Relaxed structures: Fm-3m Au(110) on C2/c YNbO4(22-1)

8 cells of Au(110) on 2 of YNbO4(22-1), with [3-3-2] along [114]; the film is strained by +3.1% and +0.1% in the plane and −1.9% along its normal. The learned potential PET-MAD placed the film on the substrate, for up to three pairs of terminations. DFT then relaxed up to 6 Å on each side of the interface, with the rest of the substrate held and the rest of the film rigid, and the same atoms of each slab alone.

The interface (Au64Nb28O112Y28), relaxed in r2SCAN+rVV10:
232
Lattice="6.3308 7.5968 0 -6.669 7.5968 0 0 0 46.08" pbc="T T F"
O -2.511 3.927 6.883
O -2.68 11.524 6.883
O -4.034 6.428 7.907
O 2.466 6.428 7.907
O 0.163 4.355 7.971
O -0.006 11.952 7.971
O 0.071 0.144 8.118
O -0.098 7.74 8.118
Nb 0.787 6.062 8.54
Nb 0.618 13.659 8.54
Nb -2.163 4.06 8.563
Nb -2.332 11.657 8.563
Y -2.346 7.758 8.746
Y 4.153 7.758 8.746
Y 0.876 2.304 8.769
Y 0.707 9.901 8.769
O -1.374 2.324 9.035
O -1.543 9.921 9.035
O 2.622 3.668 9.322
O -1.596 5.824 9.304
O 2.453 11.265 9.322
O -1.765 13.421 9.304
O -4.315 8.362 9.818
O 2.185 8.362 9.818
O 0.952 5.784 10.379
O 0.783 13.381 10.379
O 0.576 2.643 10.896
O -1.864 8.116 10.938
O 4.636 8.116 10.938
O 0.407 10.24 10.896
O -1.927 3.992 11.268
O -2.096 11.589 11.268
Nb -1.156 2.293 11.517
Nb -1.325 9.89 11.517
Y 2.246 4.196 11.55
Y -0.985 6.057 11.629
Y 2.077 11.793 11.55
Y -1.154 13.654 11.629
Nb -4.176 7.985 11.663
Nb 2.323 7.985 11.663
O -3.365 6.287 12.031
O 3.135 6.287 12.031
O -3.584 9.709 12.245
O 2.916 9.709 12.245
O -5.89 7.702 12.286
O 0.61 7.702 12.286
O 0.334 4.563 12.844
O 0.165 12.16 12.844
O -0.927 2.011 13.319
O -1.096 9.608 13.319
O -3.687 4.435 13.901
O 2.813 4.435 13.901
O -1.377 6.497 13.863
O 5.123 6.497 13.863
O -3.903 7.901 14.117
O 2.597 7.901 14.117
Y 0.402 0.489 14.537
Nb -3.106 6.184 14.453
Nb 3.394 6.184 14.453
Y 0.233 8.086 14.537
Y -2.987 9.986 14.584
Y 3.513 9.986 14.584
Nb 0.521 4.292 14.668
Nb 0.351 11.889 14.668
O 1.318 2.574 15.004
O 1.149 10.171 15.004
O 1.102 6.04 15.22
O 0.933 13.636 15.22
O -1.208 3.978 15.259
O -1.378 11.575 15.259
O -1.658 8.464 15.802
O 4.842 8.464 15.802
O -2.919 5.912 16.277
O 3.581 5.912 16.277
O -3.369 10.398 16.821
O 3.131 10.398 16.821
O -5.679 8.336 16.859
O 0.821 8.336 16.859
O 0.774 4.205 17.075
O 0.605 11.801 17.075
Nb 1.571 2.487 17.411
Nb 1.402 10.084 17.411
Y -1.59 4.389 17.495
Y -4.81 6.29 17.542
Y 1.69 6.29 17.542
Y -1.759 11.986 17.495
Nb -1.472 8.192 17.626
Nb 5.028 8.192 17.626
O -0.674 6.475 17.962
O -0.843 14.072 17.962
O -0.721 2.344 18.178
O -3.201 7.878 18.217
O 3.299 7.878 18.217
O -0.89 9.94 18.178
O -3.481 4.768 18.76
O 3.019 4.768 18.76
O 1.758 2.216 19.235
O 1.589 9.813 19.235
O -1.002 4.64 19.817
O -5.192 6.702 19.779
O 1.308 6.702 19.779
O -1.171 12.237 19.817
O -1.218 8.105 20.033
O 5.282 8.105 20.033
Nb -0.421 6.388 20.369
Nb -0.59 13.985 20.369
Y -0.133 2.594 20.5
Y -3.582 8.29 20.453
Y 2.918 8.29 20.453
Y -0.303 10.191 20.5
Nb -3.295 4.496 20.584
Nb 3.205 4.496 20.584
O -2.667 10.376 20.92
O 3.833 10.376 20.92
O -2.713 6.244 21.136
O 3.786 6.244 21.136
O 1.476 4.182 21.175
O 1.307 11.779 21.175
O -5.473 8.668 21.718
O 1.026 8.668 21.718
O -0.243 6.123 22.192
O -0.414 13.72 22.194
O -0.508 2.96 22.751
O -2.983 8.57 22.793
O 3.511 8.562 22.791
O -0.677 10.557 22.756
O -3.041 4.394 22.996
O 3.46 4.392 22.998
Nb -2.23 2.695 23.379
Y 1.096 4.599 23.388
Nb -2.395 10.291 23.392
Y 0.923 12.197 23.408
Y -2.145 6.503 23.466
Y 4.362 6.495 23.469
Nb -5.277 8.404 23.538
Nb 1.233 8.403 23.531
O -4.488 6.693 23.824
O 2.012 6.687 23.837
O 1.967 2.558 24.107
O -0.493 8.064 24.145
O 1.802 10.148 24.113
O -0.328 0.471 24.169
O -0.85 4.904 24.593
O -1.028 12.492 24.611
O -2.267 9.936 25.238
O 4.236 9.953 25.221
O 1.722 4.839 25.671
O -2.506 7 25.704
O 3.967 6.996 25.694
O 1.551 12.418 25.685
O -5.02 8.346 25.994
O 1.468 8.328 25.967
Nb -4.248 6.585 26.332
Nb 2.243 6.591 26.32
Y -0.798 8.396 26.339
Y -0.649 0.831 26.37
Nb -0.681 4.63 26.419
Y -4.213 10.489 26.381
Y 2.301 10.466 26.393
Nb -0.86 12.221 26.448
O 0.179 2.971 26.783
O 0.026 10.547 26.788
O 0 6.317 26.966
O -0.205 13.942 26.951
O -2.387 4.357 27.051
O -2.552 11.944 27.066
O -3.934 6.572 28.073
O 2.588 6.663 28.103
Au 3.603 8.521 28.824
Au 2.555 4.805 29.347
Au 1.77 2.181 29.4
Au -2.202 3.485 29.374
Au -0.776 8.927 29.409
Au -1.463 6.224 29.458
Au -5.764 7.046 29.461
Au -0.044 11.767 29.515
Au 1.698 9.856 30.534
Au -0.661 1.386 30.642
Au 4.866 6.102 30.615
Au 0.164 4.254 30.692
Au -3.973 5.157 30.744
Au 0.96 7.079 30.675
Au -3.213 8.015 30.749
Au -2.436 10.775 30.724
Au 3.288 8 32.023
Au 1.754 2.315 32.213
Au -2.272 3.259 32.16
Au 2.563 5.18 32.155
Au -1.553 6.115 32.222
Au -5.654 7.063 32.211
Au -0.744 8.976 32.225
Au -0.033 11.808 32.251
Au 1.678 9.881 33.522
Au -0.666 1.363 33.55
Au 0.135 4.225 33.568
Au -3.958 5.155 33.587
Au 4.928 6.149 33.552
Au 0.897 7.063 33.564
Au -3.212 8.023 33.583
Au -2.469 10.877 33.573
Au 1.794 2.321 35.017
Au -2.289 3.27 35.017
Au 2.544 5.169 35.017
Au -1.54 6.119 35.017
Au -5.624 7.069 35.017
Au 3.293 8.018 35.017
Au -0.791 8.968 35.017
Au -0.042 11.816 35.017
Au -0.621 1.371 36.385
Au 0.128 4.22 36.385
Au -3.956 5.17 36.385
Au 4.96 6.119 36.385
Au 0.877 7.069 36.385
Au -3.207 8.018 36.385
Au 1.626 9.918 36.385
Au -2.458 10.867 36.385
Au 1.797 2.317 37.977
Au -2.287 3.266 37.977
Au 2.546 5.166 37.977
Au -1.538 6.115 37.977
Au -5.621 7.065 37.977
Au 3.295 8.014 37.977
Au -0.789 8.964 37.977
Au -0.04 11.813 37.977
Au -0.619 1.366 39.165
Au 0.131 4.215 39.165
Au -3.953 5.165 39.165
Au 4.963 6.114 39.165
Au 0.88 7.064 39.165
Au -3.204 8.014 39.165
Au 1.629 9.913 39.165
Au -2.455 10.862 39.165

The strained slab of Fm-3m Au(110) alone (Au64), relaxed in r2SCAN+rVV10:
64
Lattice="6.3308 7.5968 0 -6.669 7.5968 0 0 0 23.04" pbc="T T F"
Au 1.786 2.296 6.637
Au -2.296 3.242 6.643
Au 2.543 5.145 6.642
Au -1.542 6.089 6.645
Au -5.633 7.047 6.638
Au 3.289 8.001 6.647
Au -0.796 8.945 6.638
Au -0.052 11.796 6.64
Au -0.624 1.35 7.835
Au 0.123 4.197 7.843
Au -3.963 5.149 7.821
Au 4.954 6.098 7.834
Au 0.866 7.049 7.825
Au -3.212 7.993 7.824
Au 1.618 9.901 7.836
Au -2.464 10.841 7.826
Au 1.803 2.313 9.421
Au -2.279 3.262 9.421
Au 2.552 5.165 9.422
Au -1.541 6.113 9.425
Au -5.618 7.058 9.42
Au 3.3 8.012 9.424
Au -0.789 8.959 9.421
Au -0.036 11.808 9.42
Au -0.609 1.367 10.783
Au 0.14 4.219 10.784
Au -3.947 5.162 10.78
Au 4.972 6.116 10.781
Au 0.884 7.065 10.775
Au -3.2 8.015 10.781
Au 1.637 9.913 10.778
Au -2.447 10.865 10.78
Au 1.807 2.32 12.255
Au -2.276 3.269 12.255
Au 2.556 5.169 12.255
Au -1.527 6.118 12.255
Au -5.611 7.068 12.255
Au 3.306 8.017 12.255
Au -0.778 8.967 12.255
Au -0.029 11.816 12.255
Au -0.608 1.37 13.624
Au 0.141 4.219 13.624
Au -3.943 5.169 13.624
Au 4.973 6.118 13.624
Au 0.89 7.068 13.624
Au -3.194 8.018 13.624
Au 1.639 9.917 13.624
Au -2.445 10.866 13.624
Au 1.81 2.316 15.215
Au -2.274 3.265 15.215
Au 2.559 5.165 15.215
Au -1.525 6.114 15.215
Au -5.608 7.064 15.215
Au 3.308 8.014 15.215
Au -0.776 8.963 15.215
Au -0.027 11.812 15.215
Au -0.606 1.366 16.403
Au 0.144 4.214 16.403
Au -3.94 5.164 16.403
Au 4.976 6.114 16.403
Au 0.893 7.063 16.403
Au -3.191 8.013 16.403
Au 1.642 9.912 16.403
Au -2.442 10.862 16.403
